Relaxed structures from a DFT study of Cl at the (11-21)[1-100] symmetric tilt grain boundary in hcp Ru

They can include metastable forms and reference structures, such as a clean host or a free molecule. Learned potentials proposed many of the starting structures, and made any amorphous part.

A periodic cell (ClRu159), relaxed in r2SCAN with the first 28 atoms held:
160
Lattice="9.3673 0 0 -4.6836 8.9433 0 0 0 25.8807" pbc="T T T"
Ru 2.342 2.517 0
Ru 7.025 2.517 0
Ru 0 6.989 0
Ru 4.684 6.989 0
Ru 1.033 0.376 0.723
Ru 5.717 0.376 0.723
Ru -1.309 4.848 0.723
Ru 3.375 4.848 0.723
Ru 0.158 2.822 1.337
Ru 4.842 2.822 1.337
Ru -2.184 7.294 1.337
Ru 2.5 7.294 1.337
Ru 3.35 0.806 1.944
Ru 8.034 0.806 1.944
Ru 1.008 5.278 1.944
Ru 5.692 5.278 1.944
Ru 1.333 0.806 23.937
Ru 6.017 0.806 23.937
Ru -1.008 5.278 23.937
Ru 3.675 5.278 23.937
Ru -0.158 2.822 24.543
Ru 4.526 2.822 24.543
Ru -2.5 7.294 24.543
Ru 2.184 7.294 24.543
Ru 3.65 0.376 25.157
Ru 8.334 0.376 25.157
Ru 1.309 4.848 25.157
Ru 5.992 4.848 25.157
Ru 2.491 3.222 2.607
Ru 7.174 3.223 2.606
Ru 0.149 7.694 2.606
Ru 4.833 7.694 2.606
Ru 0.963 1.195 3.248
Ru 5.647 1.194 3.249
Ru -1.379 5.665 3.249
Ru 3.306 5.664 3.248
Ru 0.177 3.643 3.886
Ru 4.861 3.646 3.883
Ru -2.164 8.118 3.882
Ru 2.519 8.116 3.882
Ru 3.295 1.612 4.54
Ru 7.98 1.612 4.534
Ru 0.953 6.084 4.538
Ru 5.638 6.085 4.538
Ru 7.196 4.049 5.188
Ru 2.509 4.053 5.186
Ru 0.169 8.522 5.187
Ru 4.851 8.524 5.185
Ru 0.949 2.02 5.832
Ru 5.633 2.017 5.825
Ru -1.391 6.492 5.83
Ru 3.292 6.492 5.831
Ru 0.16 4.459 6.469
Ru 4.843 4.453 6.466
Ru -2.181 8.93 6.466
Ru 2.503 8.93 6.466
Ru 3.286 2.418 7.1
Ru 7.968 2.422 7.124
Ru 0.946 6.89 7.108
Ru 5.63 6.894 7.101
Ru -2.183 4.87 7.742
Ru 2.497 4.86 7.748
Ru 0.16 0.387 7.75
Ru 4.843 0.374 7.751
Ru 0.937 2.828 8.393
Ru 5.624 2.827 8.392
Ru -1.402 7.3 8.405
Ru 3.279 7.294 8.398
Ru 7.185 0.776 9.044
Ru 4.833 5.281 9.03
Ru 2.495 0.791 9.051
Ru 0.154 5.266 9.066
Ru -1.424 3.23 9.64
Ru 3.28 3.239 9.707
Ru -3.741 7.713 9.695
Ru 0.937 7.698 9.698
Ru 0.137 1.214 10.33
Ru 4.805 1.197 10.321
Ru -2.235 5.72 10.336
Ru 2.478 5.703 10.332
Ru 5.54 3.623 10.913
Ru 1.031 3.644 10.984
Ru -1.364 8.085 11.015
Ru 3.334 8.103 11.002
Ru 2.499 1.597 11.62
Ru 7.109 1.572 11.606
Ru 0.117 6.089 11.636
Ru 4.844 6.064 11.618
Cl -1.269 3.663 12.06
Ru 3.327 4.068 12.207
Ru 0.991 8.51 12.207
Ru -3.687 8.562 12.204
Ru 4.722 1.947 12.909
Ru 0.039 1.969 12.964
Ru 2.349 6.427 12.957
Ru -2.363 6.494 12.962
Ru 6.07 4.117 13.569
Ru 1.391 4.123 13.732
Ru -1.011 8.609 13.69
Ru 3.669 8.568 13.678
Ru 2.204 1.68 14.304
Ru 6.901 1.678 14.304
Ru -0.126 6.147 14.268
Ru 4.572 6.138 14.271
Ru -0.952 3.694 14.937
Ru 3.762 3.686 14.864
Ru -3.326 8.152 14.885
Ru 1.354 8.162 14.892
Ru -2.466 5.737 15.536
Ru -0.123 1.257 15.557
Ru 4.563 1.266 15.561
Ru 2.215 5.737 15.568
Ru 1.408 3.289 16.206
Ru 6.083 3.297 16.185
Ru -0.945 7.767 16.191
Ru 3.74 7.761 16.194
Ru 2.18 0.84 16.836
Ru 6.863 0.838 16.833
Ru -0.156 5.319 16.84
Ru 4.527 5.308 16.828
Ru -0.936 2.876 17.466
Ru 3.748 2.872 17.482
Ru -3.285 7.336 17.477
Ru 1.399 7.34 17.485
Ru -0.163 0.424 18.135
Ru 4.521 0.425 18.133
Ru -2.503 4.898 18.133
Ru 2.183 4.896 18.138
Ru 1.395 2.453 18.783
Ru 6.08 2.456 18.771
Ru -0.95 6.927 18.78
Ru 3.735 6.927 18.78
Ru 2.177 0.011 19.415
Ru 6.862 0.015 19.416
Ru -0.164 4.483 19.414
Ru 4.522 4.485 19.414
Ru 3.73 2.047 20.048
Ru -3.296 6.519 20.049
Ru -0.954 2.046 20.053
Ru 1.388 6.52 20.05
Ru 2.171 4.077 20.697
Ru 6.855 4.075 20.692
Ru -0.172 8.548 20.696
Ru 4.513 8.546 20.695
Ru 1.387 1.632 21.341
Ru 6.07 1.633 21.343
Ru -0.956 6.104 21.343
Ru 3.729 6.104 21.343
Ru -0.18 3.661 21.998
Ru 4.503 3.659 21.995
Ru -2.523 8.132 21.997
Ru 2.162 8.132 21.997
Ru 3.719 1.206 22.633
Ru 8.402 1.207 22.633
Ru 1.377 5.678 22.634
Ru 6.061 5.677 22.633
Ru 2.189 3.229 23.276
Ru 6.873 3.23 23.275
Ru -0.153 7.701 23.275
Ru 4.531 7.701 23.275

A periodic cell (ClRu159), relaxed in r2SCAN with the first 28 atoms held:
160
Lattice="9.3673 0 0 -4.6836 8.9433 0 0 0 25.8807" pbc="T T T"
Ru 2.342 2.517 0
Ru 7.025 2.517 0
Ru 0 6.989 0
Ru 4.684 6.989 0
Ru 1.033 0.376 0.723
Ru 5.717 0.376 0.723
Ru -1.309 4.848 0.723
Ru 3.375 4.848 0.723
Ru 0.158 2.822 1.337
Ru 4.842 2.822 1.337
Ru -2.184 7.294 1.337
Ru 2.5 7.294 1.337
Ru 3.35 0.806 1.944
Ru 8.034 0.806 1.944
Ru 1.008 5.278 1.944
Ru 5.692 5.278 1.944
Ru 1.333 0.806 23.937
Ru 6.017 0.806 23.937
Ru -1.008 5.278 23.937
Ru 3.675 5.278 23.937
Ru -0.158 2.822 24.543
Ru 4.526 2.822 24.543
Ru -2.5 7.294 24.543
Ru 2.184 7.294 24.543
Ru 3.65 0.376 25.157
Ru 8.334 0.376 25.157
Ru 1.309 4.848 25.157
Ru 5.992 4.848 25.157
Ru 2.505 3.233 2.604
Ru 7.189 3.233 2.606
Ru 0.163 7.706 2.605
Ru 4.847 7.705 2.605
Ru 0.981 1.21 3.245
Ru 5.665 1.209 3.247
Ru -1.361 5.681 3.246
Ru 3.322 5.681 3.246
Ru 0.202 3.665 3.886
Ru 4.886 3.665 3.886
Ru -2.139 8.137 3.888
Ru 2.544 8.139 3.886
Ru 3.327 1.639 4.534
Ru 8.009 1.637 4.539
Ru 0.983 6.11 4.534
Ru 5.668 6.108 4.535
Ru -2.136 4.083 5.189
Ru 2.547 4.084 5.186
Ru -4.477 8.554 5.184
Ru 0.206 8.555 5.188
Ru 0.994 2.051 5.828
Ru 5.679 2.054 5.831
Ru -1.349 6.523 5.831
Ru 3.336 6.527 5.828
Ru 2.553 0.022 6.459
Ru 7.238 0.026 6.471
Ru 0.208 4.496 6.462
Ru 4.893 4.496 6.464
Ru 3.345 2.462 7.099
Ru 8.027 2.467 7.107
Ru 1 6.938 7.1
Ru 5.684 6.936 7.102
Ru 4.909 0.436 7.749
Ru 2.56 4.91 7.743
Ru 0.226 0.441 7.766
Ru -2.122 4.904 7.758
Ru 1.007 2.889 8.386
Ru 5.697 2.878 8.399
Ru -1.341 7.346 8.401
Ru 3.345 7.347 8.397
Ru 2.579 0.848 9.04
Ru 0.223 5.333 9.046
Ru 4.917 5.32 9.048
Ru 7.26 0.855 9.058
Ru -1.319 3.311 9.718
Ru 3.37 3.319 9.666
Ru -3.664 7.77 9.683
Ru 1.026 7.787 9.679
Ru 0.216 1.271 10.273
Ru -2.156 5.735 10.35
Ru 2.518 5.753 10.325
Ru 4.918 1.274 10.35
Ru 1.056 3.72 10.968
Ru 5.732 3.694 11.005
Ru -1.301 8.172 10.98
Ru 3.385 8.178 10.986
Ru 2.62 1.707 11.497
Ru 0.213 6.167 11.561
Ru 4.88 6.153 11.568
Ru 7.273 1.694 11.662
Ru 3.421 4.138 12.231
Ru -3.549 8.615 12.228
Ru -1.236 4.168 12.27
Ru 1.08 8.592 12.261
Ru 4.588 1.944 12.992
Ru -2.434 6.412 12.991
Ru 2.286 6.398 12.975
Cl -0.003 1.493 13.099
Ru 1.268 4.058 13.614
Ru 5.979 4.037 13.651
Ru -1.037 8.49 13.651
Ru 3.553 8.502 13.659
Ru 2.181 1.596 14.221
Ru -0.205 6.035 14.239
Ru 4.502 6.056 14.249
Ru 6.707 1.59 14.341
Ru 3.639 3.63 14.893
Ru -1.079 3.654 14.911
Ru -3.386 8.085 14.895
Ru 1.281 8.077 14.907
Ru 4.457 1.193 15.543
Ru 2.129 5.656 15.54
Ru -0.238 1.193 15.596
Ru -2.545 5.67 15.553
Ru 1.324 3.228 16.157
Ru 6.002 3.238 16.21
Ru -1.024 7.697 16.19
Ru 3.671 7.682 16.19
Ru 2.106 0.784 16.834
Ru 6.797 0.778 16.837
Ru 4.452 5.25 16.833
Ru -0.224 5.26 16.828
Ru -1.006 2.826 17.494
Ru 3.669 2.816 17.485
Ru -3.348 7.284 17.485
Ru 1.337 7.279 17.484
Ru 4.459 0.375 18.136
Ru 9.144 0.38 18.111
Ru 2.122 4.846 18.125
Ru 6.807 4.851 18.139
Ru 1.339 2.415 18.772
Ru 6.023 2.408 18.777
Ru -1.003 6.885 18.778
Ru 3.681 6.886 18.776
Ru -0.21 4.448 19.412
Ru 4.472 4.448 19.41
Ru -2.555 8.921 19.407
Ru 2.129 8.917 19.419
Ru -0.994 2.01 20.049
Ru 1.347 6.483 20.05
Ru 3.687 2.014 20.05
Ru -3.338 6.486 20.052
Ru 2.134 4.047 20.692
Ru 6.819 4.047 20.695
Ru -0.207 8.517 20.692
Ru 4.476 8.518 20.697
Ru 1.357 1.606 21.341
Ru 6.04 1.608 21.346
Ru -0.984 6.08 21.346
Ru 3.699 6.078 21.345
Ru -0.201 3.639 21.994
Ru 4.482 3.64 21.995
Ru -2.544 8.114 21.995
Ru 2.14 8.112 21.993
Ru 3.701 1.19 22.634
Ru 8.384 1.193 22.635
Ru 1.359 5.662 22.634
Ru 6.043 5.664 22.634
Ru 2.179 3.222 23.273
Ru 6.862 3.221 23.273
Ru -0.163 7.693 23.274
Ru 4.52 7.693 23.273

A periodic cell (ClRu159), relaxed in r2SCAN with the first 28 atoms held:
160
Lattice="9.3673 0 0 -4.6836 8.9433 0 0 0 25.8807" pbc="T T T"
Ru 2.342 2.517 0
Ru 7.025 2.517 0
Ru 0 6.989 0
Ru 4.684 6.989 0
Ru 1.033 0.376 0.723
Ru 5.717 0.376 0.723
Ru -1.309 4.848 0.723
Ru 3.375 4.848 0.723
Ru 0.158 2.822 1.337
Ru 4.842 2.822 1.337
Ru -2.184 7.294 1.337
Ru 2.5 7.294 1.337
Ru 3.35 0.806 1.944
Ru 8.034 0.806 1.944
Ru 1.008 5.278 1.944
Ru 5.692 5.278 1.944
Ru 1.333 0.806 23.937
Ru 6.017 0.806 23.937
Ru -1.008 5.278 23.937
Ru 3.675 5.278 23.937
Ru -0.158 2.822 24.543
Ru 4.526 2.822 24.543
Ru -2.5 7.294 24.543
Ru 2.184 7.294 24.543
Ru 3.65 0.376 25.157
Ru 8.334 0.376 25.157
Ru 1.309 4.848 25.157
Ru 5.992 4.848 25.157
Ru 2.497 3.241 2.605
Ru 7.181 3.241 2.604
Ru 0.155 7.715 2.604
Ru 4.84 7.713 2.604
Ru 0.969 1.222 3.245
Ru -1.373 5.695 3.248
Ru 3.309 5.694 3.248
Ru 5.65 1.222 3.25
Ru 0.187 3.68 3.884
Ru 4.87 3.683 3.884
Ru -2.156 8.155 3.886
Ru 2.53 8.154 3.887
Ru 3.305 1.661 4.54
Ru 7.988 1.659 4.537
Ru 0.964 6.132 4.532
Ru 5.646 6.131 4.536
Ru 2.523 4.11 5.191
Ru 7.205 4.107 5.189
Ru 0.18 8.581 5.187
Ru 4.863 8.58 5.186
Ru 0.964 2.084 5.842
Ru 5.648 2.079 5.824
Ru -1.378 6.558 5.832
Ru 3.306 6.555 5.835
Ru 0.177 4.538 6.449
Ru 7.203 0.049 6.467
Ru 2.518 0.061 6.472
Ru 4.857 4.527 6.459
Ru 3.308 2.501 7.103
Ru 7.995 2.499 7.108
Ru 0.966 6.975 7.097
Ru 5.645 6.969 7.096
Ru 0.178 0.46 7.748
Ru -2.165 4.961 7.742
Ru 4.861 0.471 7.755
Ru 2.519 4.95 7.753
Ru 0.935 2.908 8.357
Ru 5.67 2.925 8.41
Ru -1.389 7.411 8.41
Ru 3.298 7.387 8.419
Ru 0.145 5.427 9.026
Ru 4.876 5.391 9.039
Ru 2.521 0.91 9.074
Ru 7.19 0.884 9.064
Ru -1.434 3.337 9.647
Ru 3.419 3.355 9.664
Ru -3.694 7.837 9.671
Ru 0.968 7.829 9.697
Ru 4.858 1.316 10.339
Ru 0.112 1.249 10.353
Ru -2.182 5.797 10.352
Ru 2.476 5.785 10.38
Cl 1.246 3.736 10.617
Ru 5.681 3.752 10.968
Ru 3.329 8.199 11.013
Ru -1.355 8.296 11.021
Ru 7.209 1.752 11.583
Ru 0.064 6.319 11.591
Ru 4.865 6.259 11.566
Ru 2.34 1.944 11.654
Ru 1.078 8.654 12.242
Ru -1.146 4.151 12.267
Ru -3.592 8.649 12.256
Ru 3.655 4.237 12.419
Ru -0.079 1.891 13.022
Ru 4.601 1.911 12.99
Ru -2.407 6.401 12.976
Ru 2.24 6.401 12.977
Ru 1.366 3.935 13.619
Ru 6.054 3.973 13.609
Ru -0.996 8.457 13.687
Ru 3.674 8.459 13.683
Ru -0.129 5.971 14.236
Ru 2.212 1.523 14.251
Ru 6.859 1.528 14.261
Ru 4.534 5.983 14.261
Ru -0.975 3.566 14.908
Ru 3.712 3.567 14.924
Ru -3.347 8.039 14.898
Ru 1.333 8.037 14.9
Ru -2.505 5.617 15.534
Ru 2.177 5.612 15.53
Ru -0.169 1.137 15.569
Ru 4.524 1.144 15.566
Ru 1.384 3.17 16.164
Ru 6.068 3.177 16.185
Ru -0.963 7.637 16.186
Ru 3.718 7.639 16.192
Ru 2.16 0.735 16.844
Ru 6.846 0.737 16.833
Ru -0.18 5.203 16.833
Ru 4.505 5.202 16.836
Ru -0.957 2.771 17.488
Ru 3.724 2.768 17.499
Ru -3.304 7.242 17.482
Ru 1.38 7.239 17.477
Ru 4.505 0.33 18.133
Ru 9.189 0.333 18.132
Ru -2.518 4.809 18.129
Ru 2.162 4.806 18.127
Ru 1.376 2.377 18.773
Ru 6.061 2.375 18.771
Ru -0.965 6.845 18.775
Ru 3.718 6.845 18.777
Ru -0.177 4.414 19.409
Ru 4.507 4.415 19.414
Ru -2.52 8.885 19.411
Ru 2.163 8.885 19.41
Ru -3.308 6.455 20.049
Ru 1.376 6.455 20.049
Ru -0.965 1.983 20.05
Ru 3.719 1.982 20.05
Ru 2.161 4.021 20.693
Ru 6.844 4.02 20.694
Ru -0.181 8.49 20.695
Ru 4.502 8.491 20.697
Ru 1.377 1.585 21.345
Ru 6.061 1.585 21.345
Ru -0.965 6.057 21.343
Ru 3.719 6.058 21.344
Ru -0.185 3.623 21.996
Ru 4.499 3.623 21.996
Ru -2.526 8.095 21.996
Ru 2.157 8.095 21.996
Ru 3.712 1.179 22.633
Ru 8.396 1.179 22.632
Ru 1.37 5.649 22.632
Ru 6.054 5.65 22.633
Ru 2.189 3.212 23.273
Ru 6.872 3.212 23.273
Ru -0.153 7.683 23.273
Ru 4.531 7.683 23.273

A periodic cell (ClRu159), relaxed in r2SCAN with the first 28 atoms held:
160
Lattice="9.3673 0 0 -4.6836 8.9433 0 0 0 25.8807" pbc="T T T"
Ru 2.342 2.517 0
Ru 7.025 2.517 0
Ru 0 6.989 0
Ru 4.684 6.989 0
Ru 1.033 0.376 0.723
Ru 5.717 0.376 0.723
Ru -1.309 4.848 0.723
Ru 3.375 4.848 0.723
Ru 0.158 2.822 1.337
Ru 4.842 2.822 1.337
Ru -2.184 7.294 1.337
Ru 2.5 7.294 1.337
Ru 3.35 0.806 1.944
Ru 8.034 0.806 1.944
Ru 1.008 5.278 1.944
Ru 5.692 5.278 1.944
Ru 1.333 0.806 23.937
Ru 6.017 0.806 23.937
Ru -1.008 5.278 23.937
Ru 3.675 5.278 23.937
Ru -0.158 2.822 24.543
Ru 4.526 2.822 24.543
Ru -2.5 7.294 24.543
Ru 2.184 7.294 24.543
Ru 3.65 0.376 25.157
Ru 8.334 0.376 25.157
Ru 1.309 4.848 25.157
Ru 5.992 4.848 25.157
Ru 2.498 3.228 2.605
Ru 7.182 3.226 2.604
Ru 0.156 7.698 2.607
Ru 4.839 7.698 2.605
Ru 0.973 1.196 3.241
Ru 5.658 1.2 3.246
Ru -1.371 5.671 3.247
Ru 3.316 5.673 3.246
Ru 0.189 3.653 3.879
Ru 4.873 3.652 3.883
Ru -2.151 8.125 3.881
Ru 2.533 8.125 3.882
Ru 3.312 1.621 4.533
Ru 7.994 1.625 4.535
Ru 0.971 6.092 4.534
Ru 5.654 6.092 4.532
Ru 2.532 4.065 5.181
Ru 7.214 4.065 5.187
Ru 0.189 8.534 5.183
Ru 4.874 8.535 5.198
Ru 0.976 2.037 5.823
Ru 5.662 2.032 5.827
Ru -1.368 6.505 5.824
Ru 3.311 6.499 5.831
Ru 0.183 4.474 6.459
Ru 4.869 4.473 6.461
Ru -2.155 8.938 6.467
Ru 2.525 8.938 6.462
Ru 3.319 2.439 7.097
Ru 7.997 2.424 7.107
Ru 0.976 6.903 7.104
Ru 5.663 6.895 7.101
Ru 0.189 0.37 7.701
Ru -2.153 4.877 7.747
Ru 2.536 4.883 7.748
Ru 4.879 0.411 7.759
Ru 1.014 2.856 8.329
Ru 5.652 2.851 8.399
Ru -1.365 7.306 8.392
Ru 3.319 7.328 8.406
Ru 2.591 0.782 9.023
Ru 7.18 0.79 9.034
Ru 4.872 5.299 9.049
Ru 0.197 5.287 9.056
Ru -1.443 3.295 9.692
Ru 3.315 3.267 9.697
Ru -3.706 7.71 9.705
Ru 0.974 7.728 9.693
Cl 0.201 1.766 10.192
Ru 4.849 1.234 10.334
Ru -2.192 5.718 10.335
Ru 2.508 5.716 10.337
Ru 5.683 3.673 10.998
Ru -1.351 8.132 10.985
Ru 3.339 8.104 11.001
Ru 1.073 3.711 11.084
Ru 2.581 1.602 11.642
Ru 0.163 6.126 11.598
Ru 4.847 6.144 11.604
Ru 7.097 1.658 11.684
Ru -1.311 4.119 12.239
Ru 3.379 4.095 12.231
Ru 1.028 8.538 12.232
Ru -3.636 8.59 12.235
Ru 4.747 1.955 12.898
Ru 2.341 6.428 12.947
Ru -2.375 6.45 12.965
Ru -0.12 1.963 13.054
Ru 1.29 4.092 13.671
Ru 5.992 4.099 13.678
Ru -1.04 8.584 13.661
Ru 3.624 8.555 13.659
Ru 2.129 1.64 14.283
Ru 6.872 1.654 14.316
Ru -0.177 6.12 14.279
Ru 4.52 6.116 14.285
Ru -1.02 3.68 14.923
Ru 3.662 3.654 14.882
Ru -3.357 8.13 14.891
Ru 1.319 8.137 14.894
Ru 2.173 5.712 15.546
Ru -0.157 1.244 15.557
Ru 4.504 1.244 15.566
Ru -2.505 5.72 15.562
Ru 1.362 3.275 16.202
Ru 6.036 3.271 16.199
Ru -0.982 7.745 16.193
Ru 3.702 7.742 16.198
Ru 2.143 0.815 16.828
Ru 6.818 0.817 16.842
Ru -0.197 5.296 16.839
Ru 4.481 5.29 16.833
Ru -0.974 2.847 17.491
Ru 3.705 2.853 17.491
Ru -3.322 7.321 17.485
Ru 1.369 7.319 17.485
Ru -0.197 0.405 18.145
Ru 4.49 0.407 18.131
Ru -2.536 4.879 18.139
Ru 2.15 4.877 18.137
Ru 1.362 2.437 18.781
Ru 6.047 2.439 18.783
Ru -0.978 6.912 18.781
Ru 3.706 6.91 18.778
Ru -0.19 4.471 19.418
Ru 4.495 4.472 19.416
Ru -2.532 8.942 19.417
Ru 2.153 8.942 19.417
Ru -0.978 2.035 20.055
Ru 3.708 2.033 20.051
Ru -3.318 6.506 20.054
Ru 1.364 6.507 20.052
Ru 2.151 4.066 20.696
Ru 6.835 4.066 20.697
Ru -0.191 8.537 20.698
Ru 4.492 8.536 20.697
Ru 1.37 1.624 21.346
Ru 6.054 1.623 21.346
Ru -0.971 6.096 21.346
Ru 3.712 6.094 21.346
Ru -0.192 3.654 21.998
Ru 4.491 3.653 21.997
Ru -2.534 8.125 21.997
Ru 2.15 8.124 21.998
Ru 3.708 1.201 22.636
Ru 8.392 1.2 22.636
Ru 1.367 5.672 22.635
Ru 6.051 5.673 22.635
Ru 2.183 3.226 23.275
Ru 6.867 3.227 23.276
Ru -0.159 7.698 23.276
Ru 4.525 7.699 23.276

A periodic cell (ClRu159), relaxed in r2SCAN with the first 28 atoms held:
160
Lattice="9.3673 0 0 -4.6836 8.9433 0 0 0 25.8807" pbc="T T T"
Ru 2.342 2.517 0
Ru 7.025 2.517 0
Ru 0 6.989 0
Ru 4.684 6.989 0
Ru 1.033 0.376 0.723
Ru 5.717 0.376 0.723
Ru -1.309 4.848 0.723
Ru 3.375 4.848 0.723
Ru 0.158 2.822 1.337
Ru 4.842 2.822 1.337
Ru -2.184 7.294 1.337
Ru 2.5 7.294 1.337
Ru 3.35 0.806 1.944
Ru 8.034 0.806 1.944
Ru 1.008 5.278 1.944
Ru 5.692 5.278 1.944
Ru 1.333 0.806 23.937
Ru 6.017 0.806 23.937
Ru -1.008 5.278 23.937
Ru 3.675 5.278 23.937
Ru -0.158 2.822 24.543
Ru 4.526 2.822 24.543
Ru -2.5 7.294 24.543
Ru 2.184 7.294 24.543
Ru 3.65 0.376 25.157
Ru 8.334 0.376 25.157
Ru 1.309 4.848 25.157
Ru 5.992 4.848 25.157
Ru 2.498 3.231 2.604
Ru 7.183 3.229 2.6
Ru 0.157 7.703 2.605
Ru 4.838 7.705 2.604
Ru 0.97 1.208 3.245
Ru 5.654 1.208 3.244
Ru -1.369 5.68 3.242
Ru 3.313 5.678 3.245
Ru 0.19 3.666 3.882
Ru 4.872 3.664 3.882
Ru -2.154 8.133 3.883
Ru 2.529 8.133 3.88
Ru 3.31 1.635 4.533
Ru 7.989 1.636 4.549
Ru 0.967 6.107 4.537
Ru 5.649 6.107 4.532
Ru 2.524 4.078 5.185
Ru 7.21 4.084 5.181
Ru 4.873 8.546 5.187
Ru 0.184 8.553 5.181
Ru 0.974 2.043 5.825
Ru 5.656 2.045 5.832
Ru -1.368 6.525 5.825
Ru 3.313 6.523 5.826
Ru 2.523 0.014 6.465
Ru 7.205 0.005 6.463
Ru 0.187 4.48 6.467
Ru 4.865 4.493 6.461
Ru 8 2.424 7.057
Ru 3.31 2.465 7.117
Ru 0.973 6.934 7.1
Ru 5.65 6.935 7.102
Ru 4.864 0.417 7.744
Ru -2.195 4.908 7.685
Ru 0.182 0.438 7.757
Ru 2.535 4.905 7.751
Ru 1.013 2.844 8.38
Ru 5.597 2.84 8.377
Ru -1.379 7.343 8.41
Ru 3.318 7.351 8.4
Ru 0.274 5.354 9.044
Ru 2.542 0.836 9.057
Ru 7.216 0.812 9.061
Ru 4.884 5.32 9.055
Cl -1.375 3.837 9.562
Ru 3.326 3.301 9.701
Ru -3.708 7.782 9.695
Ru 0.99 7.789 9.69
Ru 0.156 1.248 10.342
Ru 4.851 1.273 10.337
Ru 2.503 5.76 10.342
Ru -2.234 5.791 10.432
Ru 5.618 3.673 11.024
Ru -1.335 8.182 11.002
Ru 3.343 8.198 11.002
Ru 1.065 3.701 11.058
Ru 7.194 1.759 11.549
Ru 2.517 1.663 11.598
Ru 0.192 6.204 11.588
Ru 4.842 6.155 11.595
Ru 3.372 4.126 12.219
Ru -3.641 8.601 12.223
Ru 1.122 8.66 12.27
Ru -1.131 4.183 12.399
Ru -0.029 1.928 12.964
Ru 4.595 1.96 13.006
Ru -2.406 6.441 12.995
Ru 2.298 6.423 12.987
Ru 1.297 4.05 13.676
Ru 6.021 4.053 13.653
Ru -1.013 8.524 13.667
Ru 3.663 8.523 13.678
Ru 6.857 1.58 14.24
Ru 2.202 1.611 14.268
Ru -0.162 6.068 14.278
Ru 4.539 6.07 14.265
Ru -1.026 3.624 14.907
Ru 3.693 3.634 14.919
Ru -3.346 8.108 14.895
Ru 1.325 8.099 14.898
Ru -0.172 1.207 15.565
Ru 4.516 1.206 15.563
Ru -2.509 5.683 15.559
Ru 2.177 5.678 15.553
Ru 1.375 3.232 16.198
Ru 6.054 3.222 16.179
Ru -0.97 7.704 16.195
Ru 3.716 7.704 16.196
Ru 2.151 0.787 16.836
Ru 6.839 0.785 16.832
Ru -0.192 5.253 16.838
Ru 4.497 5.263 16.843
Ru -0.968 2.816 17.502
Ru 3.715 2.821 17.486
Ru -3.309 7.29 17.486
Ru 1.373 7.29 17.49
Ru -0.185 0.379 18.136
Ru 4.498 0.378 18.139
Ru -2.527 4.849 18.136
Ru 2.157 4.852 18.137
Ru 1.37 2.414 18.778
Ru 6.055 2.413 18.777
Ru -0.97 6.885 18.781
Ru 3.712 6.887 18.78
Ru -0.182 4.45 19.418
Ru 4.501 4.448 19.414
Ru -2.525 8.921 19.414
Ru 2.159 8.921 19.415
Ru -0.971 2.014 20.054
Ru 3.713 2.016 20.054
Ru -3.313 6.488 20.052
Ru 1.371 6.487 20.052
Ru 2.156 4.048 20.697
Ru 6.84 4.049 20.696
Ru -0.185 8.52 20.697
Ru 4.499 8.519 20.698
Ru 1.375 1.609 21.347
Ru 6.058 1.609 21.345
Ru -0.968 6.081 21.346
Ru 3.717 6.08 21.345
Ru -0.188 3.641 21.999
Ru 4.495 3.642 21.998
Ru -2.53 8.113 21.998
Ru 2.153 8.113 21.997
Ru 3.71 1.192 22.635
Ru 8.395 1.192 22.635
Ru 1.368 5.664 22.635
Ru 6.053 5.663 22.634
Ru 2.185 3.221 23.275
Ru 6.869 3.221 23.275
Ru -0.156 7.693 23.275
Ru 4.527 7.693 23.275
